Relaxed surfaces of CsTi3SnBi3 (R-3m)

Miller indices refer to the conventional cell with roughly a = 5.8 Å, c = 45.6 Å. A slab's termination, or an adsorbate's site, needn't be the most stable one. Unless it was free, the lattice is the bulk crystal's, which may come from another functional.

A (0001) slab (6 Bi, 2 Cs, 2 Sn and 6 Ti atoms), relaxed in r2SCAN+rVV10:
16
Lattice="5.8336 0 0 -2.9168 5.052 0 0 0 29.1797" pbc="T T F"
Cs 0 0 8.195
Bi 2.917 1.684 9.868
Bi 0 3.368 9.869
Ti 2.917 0 12.235
Ti -1.459 2.526 12.235
Ti 1.459 2.526 12.235
Bi 0 0 12.406
Sn 2.917 1.684 14.59
Sn 0 3.368 14.59
Bi 0 0 16.774
Ti 2.917 0 16.945
Ti -1.458 2.526 16.945
Ti 1.458 2.526 16.945
Bi 2.917 1.684 19.311
Bi 0 3.368 19.311
Cs 0 0 20.985

A (10-11) slab (18 Bi, 6 Cs, 6 Sn and 18 Ti atoms), relaxed in r2SCAN+rVV10:
48
Lattice="5.8336 0 0 -2.9168 15.2678 0 0 0 30.9606" pbc="T T F"
Cs 0 8.225 8.239
Bi 0 12.437 8.275
Ti 2.917 12.348 8.521
Bi 0 4.042 8.91
Sn 2.917 14.834 9.818
Bi 2.917 10.041 10.052
Ti 1.381 1.948 10.303
Ti 4.453 1.948 10.303
Bi 2.917 4.399 10.341
Ti -1.446 12.532 10.773
Ti 1.446 12.532 10.773
Sn 0 15.005 11.379
Bi 0 10.247 11.811
Cs 0 6.241 12.055
Ti 2.917 2.35 12.677
Bi 0 2.199 12.763
Ti 0 12.828 13.278
Bi 2.917 12.973 13.266
Cs 2.917 8.875 13.716
Bi 2.917 4.867 14.016
Sn 2.917 0.176 14.639
Ti 1.457 2.643 15.208
Ti 4.377 2.643 15.208
Bi 0 10.701 15.254
Bi 0 5.124 15.707
Ti -1.457 13.182 15.753
Ti 1.457 13.182 15.753
Sn 0 0.382 16.322
Bi 2.917 10.958 16.945
Cs 2.917 6.95 17.245
Bi 2.917 2.852 17.694
Ti 0 2.997 17.682
Bi 0 13.626 18.198
Ti 2.917 13.475 18.284
Cs 0 9.584 18.906
Bi 0 5.578 19.15
Sn 0 0.82 19.582
Ti 1.446 3.293 20.188
Ti 4.387 3.293 20.188
Bi 2.917 11.426 20.62
Ti -1.381 13.877 20.658
Ti 1.381 13.877 20.658
Bi 2.917 5.784 20.908
Sn 2.917 0.991 21.143
Bi 0 11.783 22.05
Ti 2.917 3.477 22.439
Bi 0 3.388 22.685
Cs 0 7.6 22.722

A (02-21) slab (30 Bi, 10 Cs, 10 Sn and 30 Ti atoms), relaxed in r2SCAN+rVV10:
80
Lattice="5.8336 0 0 -2.9168 30.3959 0 0 0 28.6739" pbc="T T F"
Bi 0 25.49 8.211
Bi 2.917 4.341 8.426
Cs 2.917 8.751 8.477
Cs 2.917 21.093 8.808
Sn 0 30.103 8.842
Bi 2.917 13.083 9.295
Ti -1.382 27.737 9.342
Ti 1.382 27.737 9.342
Ti 1.532 2.046 9.449
Ti 4.302 2.046 9.449
Bi 2.917 16.855 9.436
Ti 0 12.803 9.5
Ti 0 17.127 9.669
Bi 2.917 25.309 9.663
Bi 0 4.466 9.88
Sn 2.917 30.071 10.175
Bi 0 10.216 10.506
Bi 0 19.631 10.867
Sn 0 14.901 11.348
Cs 0 23.614 11.57
Ti 2.917 27.616 11.731
Ti 0 2.054 11.841
Ti 1.481 12.479 11.751
Ti 4.353 12.479 11.751
Bi 0 27.751 11.807
Bi 2.917 1.917 11.909
Cs 2.917 6.04 11.895
Ti -1.487 17.29 11.932
Ti 1.487 17.29 11.932
Bi 2.917 10.035 12.284
Bi 2.917 19.711 12.652
Sn 2.917 14.843 12.778
Bi 2.917 25.255 13.365
Sn 2.917 29.997 13.457
Bi 0 4.329 13.587
Cs 0 8.451 14.038
Ti 2.917 12.233 14.244
Bi 0 12.376 14.249
Ti -1.461 27.616 14.283
Ti 1.461 27.616 14.283
Ti 1.461 1.94 14.391
Ti 4.373 1.94 14.391
Bi 0 17.18 14.425
Ti 2.917 17.323 14.43
Cs 0 21.105 14.636
Bi 0 25.227 15.087
Sn 0 29.955 15.217
Bi 2.917 4.301 15.309
Sn 2.917 14.713 15.896
Bi 2.917 9.845 16.022
Bi 2.917 19.521 16.39
Ti 1.487 12.266 16.742
Ti 4.347 12.266 16.742
Cs 2.917 23.517 16.778
Ti 0 27.503 16.833
Bi 2.917 27.639 16.765
Bi 0 1.805 16.867
Ti 2.917 1.94 16.943
Ti -1.481 17.077 16.923
Ti 1.481 17.077 16.923
Cs 0 5.943 17.104
Sn 0 14.655 17.326
Bi 0 9.925 17.807
Bi 0 19.34 18.168
Sn 0 29.881 18.499
Bi 0 25.091 18.794
Bi 2.917 4.247 19.011
Ti 0 12.429 19.005
Bi 2.917 12.701 19.238
Ti 0 16.753 19.174
Ti -1.532 27.51 19.225
Ti 1.532 27.51 19.225
Ti 1.382 1.819 19.332
Ti 4.452 1.819 19.332
Bi 2.917 16.474 19.379
Sn 2.917 29.849 19.832
Cs 2.917 8.463 19.865
Cs 2.917 20.805 20.196
Bi 2.917 25.215 20.248
Bi 0 4.066 20.462

A (01-12) slab (18 Bi, 6 Cs, 6 Sn and 18 Ti atoms), relaxed in r2SCAN+rVV10:
48
Lattice="5.8336 0 0 0 15.5439 0 0 0 30.2272" pbc="T T F"
Bi 0 1.936 8.134
Cs 0 6.072 8.254
Bi 2.917 10.574 8.331
Ti 2.917 2.021 8.396
Sn 2.917 15.005 9.547
Bi 0 10.145 9.73
Ti 1.539 12.589 9.842
Ti 4.295 12.589 9.842
Bi 2.917 4.232 10.065
Ti 1.44 1.707 10.628
Ti 4.393 1.707 10.628
Sn 0 14.728 11.064
Cs 2.917 8.143 11.274
Bi 0 3.944 11.815
Ti 0 12.023 12.183
Bi 2.917 12.166 12.279
Bi 2.917 1.093 13.081
Ti 0 1.235 13.098
Bi 0 9.406 13.331
Cs 2.917 5.147 13.866
Sn 0 14.066 14.279
Ti 1.456 11.559 14.681
Ti 4.377 11.559 14.681
Bi 2.917 9.064 15.006
Bi 0 3.195 15.221
Ti 1.46 0.701 15.546
Ti 4.373 0.701 15.546
Sn 2.917 13.738 15.948
Cs 0 7.113 16.361
Bi 2.917 2.853 16.896
Ti 2.917 11.025 17.129
Bi 0 11.166 17.147
Bi 0 0.094 17.949
Ti 2.917 0.237 18.044
Bi 2.917 8.316 18.413
Cs 0 4.117 18.954
Sn 2.917 13.076 19.163
Ti 1.477 10.553 19.599
Ti 4.357 10.553 19.599
Bi 0 8.028 20.162
Ti 1.378 15.214 20.385
Ti 4.455 15.214 20.385
Bi 2.917 2.115 20.497
Sn 0 12.799 20.68
Ti 0 10.239 21.832
Bi 0 1.686 21.897
Cs 2.917 6.187 21.973
Bi 2.917 10.324 22.093

A (01-11) slab (42 Bi, 14 Cs, 14 Sn and 42 Ti atoms), relaxed in r2SCAN+rVV10:
112
Lattice="5.8336 0 0 -2.9168 45.8033 0 0 0 29.1392" pbc="T T F"
Bi 0 25.281 8.274
Cs 2.917 20.985 8.737
Bi 0 34.522 8.86
Bi 2.917 16.849 9.129
Sn 0 29.87 9.081
Cs 0 38.935 9.12
Ti 0 16.982 9.377
Ti -1.38 27.485 9.488
Ti 1.38 27.485 9.488
Bi 2.917 25.05 9.717
Ti -1.384 32.184 9.784
Ti 1.384 32.184 9.784
Bi 0 10.038 9.964
Bi 0 43.184 10.104
Cs 2.917 5.672 10.213
Bi 2.917 34.581 10.319
Ti 2.917 42.951 10.285
Bi 2.917 1.36 10.444
Sn 2.917 29.782 10.409
Ti 0 1.616 10.687
Sn 0 14.568 10.807
Bi 0 19.37 10.778
Bi 2.917 40.343 11.209
Ti 1.381 12.182 11.296
Ti 4.453 12.182 11.296
Bi 2.917 9.728 11.374
Ti 1.48 16.926 11.626
Ti 4.354 16.926 11.626
Cs 0 23.306 11.569
Ti 2.917 27.267 11.871
Bi 0 27.403 11.953
Bi 0 4.007 12.098
Sn 2.917 45.031 12.132
Bi 0 31.947 12.237
Ti 2.917 32.088 12.173
Sn 2.917 14.446 12.35
Cs 0 36.068 12.397
Ti -1.443 42.573 12.535
Ti 1.443 42.573 12.535
Bi 2.917 19.303 12.552
Ti 1.49 1.574 12.944
Ti 4.344 1.574 12.944
Bi 0 40.107 12.994
Cs 0 7.983 13.219
Bi 2.917 24.842 13.411
Sn 0 44.891 13.635
Ti 2.917 11.791 13.654
Bi 0 11.942 13.737
Sn 2.917 29.571 13.69
Bi 2.917 3.916 13.888
Bi 2.917 34.287 14.009
Bi 0 16.648 14.115
Ti 2.917 16.782 14.118
Ti -1.46 27.159 14.421
Ti 1.46 27.159 14.421
Cs 0 20.646 14.55
Cs 2.917 38.381 14.589
Ti -1.457 31.869 14.718
Ti 1.457 31.869 14.718
Ti 0 42.246 15.022
Bi 2.917 42.38 15.025
Bi 0 24.741 15.131
Bi 2.917 9.308 15.251
Bi 0 1.282 15.403
Sn 0 29.456 15.449
Ti 2.917 1.433 15.485
Sn 2.917 14.137 15.505
Bi 0 34.186 15.728
Cs 0 5.241 15.92
Bi 2.917 18.92 16.145
Ti 1.49 11.65 16.196
Ti 4.344 11.65 16.196
Ti 1.474 16.455 16.604
Ti 4.36 16.455 16.604
Bi 0 39.725 16.587
Cs 2.917 22.96 16.742
Sn 0 44.582 16.789
Bi 2.917 27.081 16.902
Bi 0 9.217 17.041
Sn 0 13.997 17.007
Ti 0 26.939 16.966
Bi 2.917 31.625 17.186
Ti 0 31.761 17.268
Ti -1.437 42.102 17.514
Ti 1.437 42.102 17.514
Cs 2.917 35.722 17.571
Ti 1.381 1.043 17.843
Ti 4.453 1.043 17.843
Bi 2.917 3.497 17.765
Bi 0 18.685 17.93
Sn 2.917 44.46 18.332
Bi 2.917 39.658 18.361
Ti 0 11.608 18.452
Bi 2.917 11.864 18.696
Sn 0 29.245 18.73
Bi 0 24.447 18.821
Cs 2.917 7.552 18.926
Ti 0 16.077 18.854
Bi 2.917 15.844 19.036
Bi 0 3.186 19.175
Ti -1.532 26.844 19.355
Ti 1.532 26.844 19.355
Bi 0 33.978 19.422
Ti -1.536 31.543 19.651
Ti 1.536 31.543 19.651
Ti 2.917 42.046 19.762
Cs 2.917 20.092 20.019
Bi 0 42.179 20.01
Sn 2.917 29.158 20.058
Bi 2.917 24.506 20.279
Cs 0 38.043 20.402
Bi 2.917 33.747 20.865

A (10-10) slab (42 Bi, 14 Cs, 14 Sn and 42 Ti atoms), relaxed in r2SCAN+rVV10 with the first 36 atoms held:
112
Lattice="5.8336 0 0 0 45.5238 0 0 0 28.1681" pbc="T T F"
Ti 1.457 12.821 12.399
Ti 4.377 12.821 12.399
Ti 1.46 17.528 12.401
Ti 4.373 17.528 12.401
Bi 2.917 2.19 13.242
Ti 0 2.353 13.24
Cs 2.917 6.4 13.242
Bi 2.917 10.462 13.242
Sn 2.917 15.174 13.242
Bi 2.917 19.903 13.242
Bi 2.917 25.621 13.242
Sn 2.917 30.35 13.242
Bi 2.917 35.061 13.242
Cs 2.917 39.124 13.242
Ti 0 43.17 13.244
Bi 2.917 43.334 13.242
Ti 1.46 27.996 14.083
Ti 4.373 27.996 14.083
Ti 1.457 32.703 14.085
Ti 4.377 32.703 14.085
Sn 0 0.001 14.926
Bi 0 4.712 14.926
Cs 0 8.775 14.926
Ti 2.917 12.821 14.928
Bi 0 12.985 14.926
Bi 0 17.364 14.926
Ti 2.917 17.528 14.924
Cs 0 21.574 14.926
Bi 0 25.637 14.926
Sn 0 30.348 14.926
Bi 0 35.077 14.926
Bi 0 40.796 14.926
Ti 1.46 2.353 15.769
Ti 4.373 2.353 15.769
Ti 1.457 43.17 15.767
Ti 4.377 43.17 15.767
Cs 0 39.075 7.793
Bi 0 34.925 8.024
Bi 0 25.696 8.096
Bi 0 43.301 8.234
Ti 2.917 43.194 8.46
Sn 0 30.329 8.585
Ti 1.382 27.979 9.15
Ti 4.451 27.979 9.15
Ti 1.386 32.678 9.139
Ti 4.447 32.678 9.139
Cs 2.917 21.287 9.22
Cs 2.917 8.782 9.537
Bi 2.917 25.562 9.546
Bi 2.917 35.109 9.483
Bi 2.917 40.742 9.742
Bi 2.917 4.622 9.79
Bi 2.917 13.07 9.931
Bi 2.917 17.269 9.925
Sn 2.917 30.333 9.926
Sn 2.917 0.019 9.987
Ti 0 12.838 10.119
Ti 0 17.473 10.108
Ti 1.449 43.146 10.718
Ti 4.385 43.146 10.718
Ti 1.53 2.322 10.801
Ti 4.303 2.322 10.801
Bi 0 4.748 11.236
Bi 0 10.407 11.433
Bi 0 19.918 11.389
Cs 0 23.949 11.53
Ti 2.917 27.931 11.542
Ti 2.917 32.755 11.529
Cs 0 36.684 11.459
Bi 0 40.756 11.524
Sn 0 -0.004 11.569
Sn 0 15.17 11.631
Bi 0 28.072 11.607
Bi 0 32.612 11.6
Sn 2.917 0.005 16.537
Sn 2.917 15.178 16.599
Bi 2.917 19.943 16.645
Ti 0 27.943 16.639
Bi 2.917 28.087 16.568
Bi 2.917 32.627 16.561
Ti 0 32.767 16.627
Cs 2.917 36.749 16.638
Bi 2.917 4.767 16.735
Cs 2.917 24.015 16.709
Bi 2.917 40.781 16.779
Bi 2.917 10.427 16.932
Ti 1.386 12.852 17.367
Ti 4.447 12.852 17.367
Ti 1.468 17.553 17.45
Ti 4.366 17.553 17.45
Ti 2.917 2.336 18.049
Ti 2.917 43.226 18.06
Bi 0 2.104 18.237
Sn 0 15.155 18.181
Sn 0 30.365 18.242
Bi 0 43.43 18.243
Bi 0 10.553 18.378
Bi 0 19.956 18.426
Cs 0 6.392 18.631
Bi 0 35.136 18.622
Bi 0 25.59 18.685
Cs 0 39.411 18.948
Ti 1.531 28.02 19.029
Ti 4.303 28.02 19.029
Ti 1.535 32.72 19.019
Ti 4.299 32.72 19.019
Sn 2.917 30.37 19.583
Ti 0 17.505 19.709
Bi 2.917 17.397 19.934
Bi 2.917 25.773 20.144
Bi 2.917 35.002 20.072
Cs 2.917 21.623 20.375

A (11-20) slab (24 Bi, 8 Cs, 8 Sn and 24 Ti atoms), relaxed in r2SCAN+rVV10:
64
Lattice="10.1041 0 0 3.368 15.1746 0 0 0 28.0436" pbc="T T F"
Ti 7.572 2.276 8.567
Ti 5.9 12.898 8.567
Cs 9.918 6.296 9.216
Cs 3.554 8.878 9.216
Bi 6.528 4.725 9.284
Bi 6.945 10.449 9.284
Bi 3.313 4.572 9.463
Bi 10.159 10.603 9.463
Bi 10.074 2.149 9.717
Bi 3.399 13.025 9.717
Sn 3.418 0.021 9.812
Ti 5.022 2.308 9.754
Ti 8.45 12.867 9.754
Sn 10.054 15.154 9.812
Ti 2.53 2.359 11.099
Ti 7.554 2.437 11.144
Ti 5.918 12.737 11.144
Ti 10.942 12.816 11.099
Bi 1.679 4.814 12.454
Cs 5.068 6.383 12.458
Cs 8.404 8.791 12.458
Bi 11.793 10.36 12.454
Sn 8.407 0.015 12.642
Bi 5.034 2.285 12.6
Ti 10.121 2.39 12.585
Bi 8.441 4.782 12.57
Bi 5.031 10.393 12.57
Ti 3.351 12.784 12.585
Bi 8.438 12.89 12.6
Sn 5.065 15.16 12.642
Ti 2.516 2.429 14.007
Ti 7.568 2.429 14.037
Ti 5.904 12.745 14.037
Ti 10.956 12.745 14.007
Sn 3.355 0.015 15.401
Bi 10.086 2.285 15.444
Bi 3.386 12.89 15.444
Sn 10.117 15.16 15.401
Ti 5.069 2.39 15.458
Bi 3.389 4.782 15.473
Bi 10.083 10.393 15.473
Ti 8.403 12.784 15.458
Bi 6.731 4.814 15.589
Cs 10.12 6.383 15.586
Cs 3.352 8.791 15.586
Bi 6.741 10.36 15.589
Ti 2.502 2.437 16.899
Ti 7.582 2.359 16.944
Ti 10.97 12.737 16.899
Ti 5.89 12.816 16.944
Sn 8.47 0.021 18.232
Sn 5.002 15.154 18.232
Bi 5.022 2.149 18.327
Ti 10.074 2.308 18.29
Ti 3.398 12.867 18.29
Bi 8.451 13.025 18.327
Bi 8.365 4.572 18.581
Bi 5.107 10.603 18.581
Bi 1.476 4.725 18.76
Cs 4.866 6.296 18.828
Cs 8.606 8.878 18.828
Bi 11.997 10.449 18.76
Ti 2.52 2.276 19.477
Ti 10.952 12.898 19.477

A (11-23) slab (24 Bi, 8 Cs, 8 Sn and 24 Ti atoms), relaxed in r2SCAN+rVV10 with the first 26 atoms held:
64
Lattice="10.1041 0 0 -1.684 15.4524 0 0 0 28.7224" pbc="T T F"
Bi 0 8.072 12.04
Bi 6.736 8.056 12.036
Ti 8.418 10.388 12.485
Bi 3.368 10.549 12.516
Sn 0 12.699 12.929
Sn 6.736 12.7 12.929
Bi 3.368 14.85 13.342
Ti 8.422 15.011 13.373
Bi 1.684 1.89 13.822
Bi 8.42 1.875 13.818
Ti 0.843 10.113 13.919
Ti 5.895 10.113 13.915
Cs 5.052 3.532 14.137
Cs 8.42 5.864 14.585
Ti 0.841 14.736 14.804
Ti 5.893 14.735 14.807
Bi 1.684 7.506 14.901
Bi 5.052 7.521 14.904
Ti 3.366 9.838 15.349
Bi 8.42 9.999 15.38
Sn 1.684 12.15 15.794
Sn 5.052 12.148 15.793
Bi 8.42 14.299 16.207
Ti 3.37 14.46 16.238
Bi 3.368 1.324 16.683
Bi 6.736 1.34 16.686
Cs 8.323 7.344 8.544
Ti 0.764 11.267 8.531
Bi 1.796 8.729 8.817
Bi 4.979 8.968 8.856
Ti 7.587 0.265 9.403
Ti 3.343 11.042 9.693
Bi 8.38 11.131 9.704
Sn 5.026 13.216 10.178
Sn 1.669 13.296 10.152
Bi 8.406 15.388 10.519
Ti 5.032 0.046 10.569
Bi 6.56 2.525 10.611
Bi 3.369 2.329 10.777
Cs -0.058 3.935 10.999
Ti 0.833 10.639 11.043
Ti 5.847 10.661 11.01
Cs 3.459 6.432 11.424
Ti 0.858 15.299 11.918
Ti 5.875 15.342 11.956
Ti 0.826 9.549 16.805
Ti 5.913 9.506 16.767
Cs -0.091 2.964 17.298
Cs 3.426 5.461 17.723
Ti 0.851 14.21 17.679
Ti 5.941 14.187 17.712
Bi -0.001 7.067 17.945
Bi 6.912 6.871 18.111
Ti 8.44 9.35 18.153
Bi 3.382 9.461 18.203
Sn 6.762 11.632 18.544
Sn 0.015 11.553 18.571
Bi 3.408 13.718 19.018
Ti 8.445 13.807 19.029
Ti 5.885 9.131 19.319
Bi 8.493 0.428 19.867
Bi 1.572 0.667 19.906
Cs 5.15 2.052 20.178
Ti 0.92 13.582 20.191

A (12-32) slab (36 Bi, 12 Cs, 12 Sn and 36 Ti atoms), relaxed in r2SCAN+rVV10:
96
Lattice="15.4343 0 0 -6.6147 15.2279 0 0 0 27.4308" pbc="T T F"
Cs -0.233 6.114 7.913
Bi -0.053 2.049 8.266
Bi -3.151 10.33 8.284
Ti 7.626 2.009 8.417
Bi 3.25 4.332 8.631
Bi -0.097 10.389 8.797
Bi 6.445 4.441 9.019
Ti -1.71 12.689 9.016
Sn -3.315 14.976 8.994
Ti 4.926 2.027 9.133
Cs 3.343 8.765 9.081
Ti 5.917 12.769 9.164
Ti 12.775 2.103 9.347
Sn 0 14.889 9.391
Cs 9.746 6.119 9.646
Bi 6.655 10.252 9.935
Ti -4.295 12.546 9.903
Bi 3.259 12.767 9.886
Bi 9.94 1.836 9.993
Ti 2.202 2.096 10.005
Bi 9.876 10.121 10.526
Sn 6.731 14.934 10.631
Bi 13.136 4.489 10.689
Ti 0.528 12.488 10.74
Ti 8.272 12.523 10.764
Ti 7.154 2.069 10.953
Ti -0.527 2.112 11.058
Sn -5.519 14.866 11.253
Bi 1.149 4.485 11.384
Cs -2.26 8.416 11.478
Ti 5.493 12.455 11.719
Bi -2.203 12.573 11.789
Bi 4.398 1.884 11.92
Ti 12.096 2.01 11.958
Cs 4.48 6.035 12.009
Bi 1.07 10.022 12.175
Sn 1.078 14.805 12.49
Bi 7.743 4.357 12.616
Ti -4.968 12.309 12.642
Ti 2.737 12.415 12.691
Bi 4.363 10.004 12.814
Ti 9.381 1.946 12.857
Ti 1.651 1.996 12.897
Sn 4.399 14.784 13.148
Bi 10.962 4.372 13.201
Cs 7.768 8.459 13.19
Ti 0.002 12.336 13.623
Bi 7.726 12.431 13.57
Ti 6.613 1.934 13.808
Bi 14.322 1.839 13.861
Cs -1.153 5.811 14.241
Bi 11.087 9.898 14.23
Sn -4.399 14.714 14.283
Ti 4.964 12.274 14.534
Bi 2.252 4.266 14.617
Ti -2.767 12.324 14.574
Ti 3.878 1.855 14.739
Ti 11.583 1.961 14.789
Bi -1.128 9.913 14.815
Sn -1.078 14.693 14.941
Bi 5.544 4.248 15.255
Cs 2.134 8.235 15.422
Ti 9.953 12.26 15.472
Bi 2.217 12.386 15.511
Bi 8.817 1.698 15.642
Ti 1.121 1.815 15.712
Cs 8.874 5.855 15.953
Bi 5.465 9.785 16.046
Sn 5.519 14.632 16.177
Ti 7.141 12.158 16.372
Ti -0.539 12.201 16.477
Ti 13.777 1.747 16.667
Ti 6.087 1.782 16.691
Bi 8.913 9.782 16.742
Sn 8.703 14.564 16.799
Bi 12.173 4.149 16.905
Ti 4.412 12.174 17.426
Bi -3.325 12.434 17.438
Bi 3.355 1.503 17.545
Ti 10.909 1.724 17.528
Bi -0.04 4.018 17.496
Cs -3.131 8.151 17.785
Sn 0 14.609 18.04
Ti 9.273 12.167 18.083
Ti 0.698 1.501 18.267
Ti 1.689 12.243 18.298
Ti 8.324 1.581 18.415
Cs 3.272 5.505 18.35
Bi 0.17 9.829 18.412
Sn 3.315 14.522 18.436
Bi 6.712 3.881 18.634
Bi 3.365 9.938 18.8
Ti -1.011 12.261 19.014
Bi 9.766 3.94 19.146
Bi 6.667 12.221 19.165
Cs 6.848 8.156 19.517

A (20-25) slab (30 Bi, 10 Cs, 10 Sn and 30 Ti atoms), relaxed in r2SCAN+rVV10 with the first 32 atoms held:
80
Lattice="5.8336 0 0 -2.9168 31.4956 0 0 0 30.2586" pbc="T T F"
Bi 0 3.64 13.058
Bi 2.917 9.616 13.148
Ti 1.46 12.129 13.323
Ti 4.373 12.129 13.323
Ti 2.917 27.878 13.326
Bi 0 28.035 13.281
Cs 2.917 21.239 13.418
Sn 0 14.621 13.507
Sn 2.917 30.596 14.318
Cs 0 23.978 14.406
Ti 1.46 1.593 14.501
Ti 4.373 1.593 14.501
Bi 2.917 17.182 14.544
Ti 0 17.34 14.498
Bi 2.917 4.106 14.677
Bi 0 10.082 14.766
Bi 0 20.063 15.492
Bi 2.917 26.039 15.582
Bi 2.917 12.963 15.715
Ti 0 12.805 15.76
Ti -1.46 28.552 15.757
Ti 1.46 28.552 15.757
Cs 0 6.167 15.852
Sn 0 31.045 15.941
Cs 2.917 8.906 16.84
Sn 0 15.524 16.752
Ti 2.917 2.267 16.932
Ti -1.46 18.016 16.935
Ti 1.46 18.016 16.935
Bi 0 2.11 16.978
Bi 2.917 20.529 17.111
Bi 0 26.505 17.2
Bi 2.917 2.058 8.067
Bi 2.917 26.652 8.462
Ti 0 26.617 8.709
Cs 2.917 22.47 9.167
Bi 0 2.617 9.438
Sn 0 29.271 9.581
Ti 1.543 0.199 9.749
Ti 4.29 0.199 9.749
Bi 2.917 18.598 10.561
Bi 0 24.594 10.602
Cs 2.917 4.614 10.864
Bi 0 11.69 10.871
Ti -1.468 27.166 10.906
Ti 1.468 27.166 10.906
Ti 2.917 11.561 11.136
Sn 2.917 29.69 11.12
Cs 0 7.824 11.573
Sn 2.917 14.232 11.93
Bi 0 19.113 11.91
Ti 0 0.954 12.048
Bi 2.917 0.8 12.15
Ti -1.531 16.665 12.164
Ti 1.531 16.665 12.164
Bi 2.917 25.086 12.306
Bi 2.917 5.059 17.952
Ti 1.531 13.48 18.095
Ti 4.302 13.48 18.095
Bi 2.917 29.344 18.109
Ti 0 29.191 18.21
Bi 0 11.032 18.348
Sn 2.917 15.913 18.328
Cs 0 22.321 18.685
Sn 2.917 0.455 19.139
Ti 2.917 18.584 19.123
Ti 1.468 2.979 19.353
Ti 4.365 2.979 19.353
Bi 0 18.455 19.388
Cs 2.917 25.531 19.395
Bi 0 5.551 19.657
Bi 2.917 11.547 19.698
Ti -1.543 29.946 20.509
Ti 1.543 29.946 20.509
Sn 0 0.874 20.678
Bi 0 27.528 20.821
Cs 2.917 7.675 21.092
Ti 0 3.528 21.55
Bi 2.917 3.493 21.796
Bi 2.917 28.087 22.191

A (21-31) slab (36 Bi, 12 Cs, 12 Sn and 36 Ti atoms), relaxed in r2SCAN+rVV10 with the first 40 atoms held:
96
Lattice="15.4343 0 0 3.3073 15.1879 0 0 0 29.5335" pbc="T T F"
Bi 4.41 10.613 12.42
Cs 4.41 6.554 12.591
Bi 4.41 2.348 12.767
Ti 12.126 2.511 12.762
Ti 15.436 12.997 12.956
Bi 7.717 13.16 12.951
Cs 7.717 8.954 13.127
Bi 7.717 4.895 13.297
Sn 7.717 0.188 13.495
Ti 1.653 2.551 13.712
Ti 9.373 2.551 13.715
Bi 11.024 10.651 13.693
Bi 11.024 4.938 13.933
Ti 4.962 13.037 13.913
Ti 12.676 13.037 13.911
Sn 11.024 0.213 14.131
Bi 14.332 10.693 14.328
Cs 14.332 6.634 14.499
Bi 14.332 2.428 14.675
Ti 6.613 2.591 14.67
Ti 9.923 13.077 14.864
Bi 17.639 13.24 14.859
Cs 2.205 9.034 15.035
Bi 2.205 4.975 15.205
Sn 2.205 0.268 15.403
Ti 3.861 2.631 15.622
Ti 11.575 2.631 15.62
Bi 5.512 10.731 15.601
Bi 5.512 5.018 15.84
Ti 7.164 13.117 15.819
Ti 14.884 13.117 15.821
Sn 5.512 0.293 16.039
Bi 8.82 10.773 16.236
Cs 8.82 6.714 16.406
Bi 8.82 2.508 16.583
Ti 1.101 2.671 16.578
Ti 4.411 13.157 16.772
Bi 12.127 13.32 16.766
Cs 12.127 9.114 16.943
Bi 12.127 5.055 17.113
Ti 5.953 12.856 8.534
Cs 3.385 8.773 8.99
Bi 3.264 12.945 9.212
Ti 7.628 2.306 9.29
Bi 3.294 4.641 9.393
Bi 6.795 10.456 9.638
Bi 6.447 4.759 9.749
Sn 3.285 0.053 9.75
Ti 4.866 2.331 9.95
Ti 8.252 12.932 10.153
Cs 9.795 6.317 10.262
Bi 9.898 10.641 10.322
Sn 6.569 0.023 10.411
Ti 16.041 12.91 10.351
Bi 9.873 2.256 10.908
Ti 2.28 2.407 10.948
Cs 13.276 8.924 10.91
Ti 5.515 12.88 11.066
Bi 13.256 13.112 11.074
Bi 13.191 4.7 11.298
Sn 13.224 0.154 11.679
Bi 16.409 4.876 11.717
Bi 16.524 10.537 11.681
Ti 7.135 2.518 11.799
Ti 14.858 2.446 11.907
Ti 10.463 12.942 11.956
Ti 18.176 12.953 12.045
Sn 1.078 0.13 12.261
Sn 12.152 0.351 17.273
Ti 13.795 2.715 17.489
Ti 6.074 2.726 17.577
Ti 17.113 13.222 17.627
Ti 9.402 13.151 17.735
Bi 15.562 10.792 17.817
Sn 15.44 0.326 17.855
Bi 15.446 5.131 17.853
Bi 3.346 10.968 18.236
Bi 3.281 2.556 18.46
Ti 11.021 2.788 18.467
Cs 3.261 6.745 18.623
Ti 14.256 13.261 18.585
Bi 6.664 13.412 18.626
Sn 6.661 0.457 19.123
Ti 15.93 2.758 19.182
Bi 6.638 5.027 19.211
Cs 6.742 9.351 19.271
Ti 8.284 2.736 19.381
Ti 11.671 13.337 19.584
Sn 9.944 0.428 19.783
Bi 10.09 10.909 19.785
Bi 9.742 5.212 19.895
Bi 13.243 11.028 20.141
Ti 8.909 13.362 20.244
Bi 13.273 2.723 20.321
Cs 13.152 6.895 20.544
Ti 10.583 2.812 21
